Relaxed structures from a DFT study of the aqueous cleavage of the Si-N bond of Si(NH2)(OH)2-N(SiH3)2 (a cluster model of silicon nitride) by water (helped by H3PO4); 3 further explicit waters

They can include metastable forms and fragments. Learned potentials proposed many of the starting structures.

The reactants' complex (21 H, 2 N, 10 O, 1 P and 3 Si atoms, singlet), relaxed in B3LYP-D4 in a continuum of water:
37
pbc="F F F"
N 1.093 -0.747 -0.611
Si 0.113 -1.255 0.847
O -1.114 -0.201 0.898
O 1.14 -1.193 2.092
N -0.441 -2.848 0.626
Si -2.036 -3.083 -0.073
Si 0.559 -4.201 1.128
O -0.765 2.009 2.83
O 0.386 3.776 -1.567
P 0.201 2.709 -0.413
O -0.153 3.674 0.801
O 1.486 1.958 -0.143
O -0.981 1.8 -0.715
O 1.965 1.294 2.484
O -0.503 0.225 -2.864
O 0.706 2.514 -3.862
H 0.547 -0.742 -1.495
H 1.142 1.643 2.88
H -1.133 0.584 0.251
H -1.437 2.217 3.497
H -2.151 -4.504 -0.47
H -2.195 -2.213 -1.263
H -3.11 -2.764 0.898
H 1.977 -3.889 0.832
H 0.421 -4.473 2.58
H 0.139 -5.402 0.372
H -1.074 1.199 2.376
H 0.264 1.652 -3.667
H 0.519 3.352 -2.474
H 1.922 -1.334 -0.762
H 1.414 0.249 -0.489
H 1.908 1.608 1.548
H 0.2 2.902 -4.593
H -1.283 -0.169 -3.282
H -0.845 0.788 -2.124
H 1.531 -0.292 2.312
H -0.413 3.156 1.614

The products' complex (21 H, 2 N, 10 O, 1 P and 3 Si atoms, singlet), relaxed in B3LYP-D4 in a continuum of water:
37
pbc="F F F"
N -0.018 1.607 -0.31
Si 1.559 1.147 -1.1
O 2.74 1.563 -0.095
O 1.749 2.097 -2.405
N -2.235 0.161 -1.824
Si -3.662 0.498 -0.891
Si -2.036 0.327 -3.54
O 1.196 0.442 3.663
O -2.149 -2.149 1.477
P -0.674 -1.617 1.152
O 0.246 -2.639 1.941
O -0.502 -1.763 -0.338
O -0.491 -0.217 1.689
O 1.401 -0.411 -1.466
O 3.296 0.15 2.05
O 2.759 -2.413 1.284
H -0.061 2.595 -0.029
H -0.198 1.013 0.546
H 2.962 1.03 0.725
H 1.216 1.931 -3.197
H -4.544 -0.688 -0.73
H -4.418 1.566 -1.588
H -3.275 0.963 0.464
H -2.955 1.392 -4.007
H -2.33 -0.927 -4.283
H -0.635 0.712 -3.852
H 2.578 0.314 2.728
H 0.998 1.357 3.912
H -2.455 -1.966 2.382
H -0.83 1.42 -0.931
H -1.65 -0.582 -1.405
H 0.684 -0.981 -1.038
H 0.519 0.204 2.975
H 4.139 0.352 2.485
H 3.031 -1.496 1.539
H 1.23 -2.562 1.702
H 2.814 -2.432 0.315

An intermediate (21 H, 2 N, 10 O, 1 P and 3 Si atoms, singlet), relaxed in B3LYP-D4 in a continuum of water:
37
pbc="F F F"
N 0.129 0.181 2.872
Si 0.499 0.064 0.953
O -0.918 -0.759 0.811
O 0.611 1.732 1.02
N 1.924 -0.915 1.168
Si 1.756 -2.591 1.608
Si 3.495 -0.33 0.692
O 0.779 0.188 -0.893
O -2.801 0.253 -2.75
P -2.332 1.537 -2.128
O -2.992 2.794 -2.901
O -3.008 1.677 -0.704
O -0.839 1.755 -2.05
O -1.804 -1.884 -1.52
O -1.808 3.095 1.142
O 0.792 -2.046 -2.249
H -0.034 -0.733 3.304
H 0.903 0.618 3.382
H -1.206 -1.13 -0.059
H 0.956 2.17 0.226
H 1.146 -3.4 0.521
H 3.113 -3.124 1.883
H 0.909 -2.739 2.818
H 3.962 -0.95 -0.576
H 4.494 -0.65 1.742
H 3.434 1.138 0.509
H 0.114 0.789 -1.404
H 0.874 -0.678 -1.404
H -0.169 -2.186 -2.06
H -2.701 2.875 -3.824
H -2.54 2.274 -0.038
H -2.233 -1.133 -2.022
H -2.48 -2.57 -1.416
H -0.913 2.687 1.182
H -1.656 4.023 0.903
H -0.706 0.744 3.067
H 1.25 -2.777 -1.805

An intermediate (21 H, 2 N, 10 O, 1 P and 3 Si atoms, singlet), relaxed in B3LYP-D4 in a continuum of water:
37
pbc="F F F"
N 0.142 0.165 2.89
Si 0.489 0.062 0.919
O -0.93 -0.795 0.865
O 0.575 1.744 1.071
N 1.933 -0.908 1.184
Si 1.788 -2.562 1.69
Si 3.453 -0.338 0.561
O 0.706 0.229 -0.829
O -2.613 0.294 -2.862
P -2.252 1.561 -2.166
O -2.818 2.85 -2.916
O -2.943 1.639 -0.766
O -0.731 1.825 -2.019
O -1.836 -1.904 -1.506
O -1.879 2.978 1.147
O 0.787 -2.135 -2.219
H -0.008 -0.75 3.321
H 0.922 0.606 3.385
H -1.231 -1.141 -0.006
H 0.892 2.189 0.27
H 1.164 -3.422 0.65
H 3.148 -3.088 1.963
H 0.963 -2.679 2.919
H 3.771 -0.881 -0.787
H 4.55 -0.751 1.472
H 3.432 1.141 0.473
H -0.113 1.083 -1.518
H 0.823 -0.615 -1.329
H -0.174 -2.241 -2.019
H -2.56 2.921 -3.852
H -2.514 2.224 -0.043
H -2.195 -1.155 -2.048
H -2.546 -2.559 -1.439
H -0.966 2.606 1.209
H -1.763 3.922 0.957
H -0.692 0.723 3.096
H 1.226 -2.838 -1.717

An intermediate (21 H, 2 N, 10 O, 1 P and 3 Si atoms, singlet), relaxed in B3LYP-D4 in a continuum of water:
37
pbc="F F F"
N 0.814 2.907 -0.594
Si -0.138 1.524 0.416
O -0.889 2.651 1.371
O 1.299 0.903 0.926
N -1.156 0.157 1.492
Si -0.369 -0.16 3.089
Si -2.915 0.522 1.646
O 0.906 -0.025 -2.965
O 1.209 -4.006 -0.127
P 0.797 -2.484 -0.425
O -0.574 -2.312 0.172
O 1.867 -1.54 0.07
O 0.737 -2.456 -2.013
O 3.329 0.026 -1.641
O -0.792 1.029 -1.015
O -2.434 -1.079 -1.328
H 1.433 3.472 -0.004
H 4.019 -0.483 -2.093
H -0.757 3.595 1.201
H 1.813 0.138 -2.614
H 0.745 -1.104 2.898
H 0.061 1.115 3.689
H -1.405 -0.785 3.947
H -3.383 1.273 0.468
H -3.096 1.302 2.888
H -3.627 -0.77 1.758
H 0.311 0.454 -2.345
H -2.431 -1.32 -2.267
H 2.108 -4.237 -0.417
H 1.412 2.475 -1.305
H 0.195 3.558 -1.091
H 2.902 -0.612 -1.019
H -1.033 -0.746 0.977
H 0.772 -1.525 -2.417
H -1.443 0.282 -1.097
H 1.518 -0.032 0.659
H -1.806 -1.707 -0.89
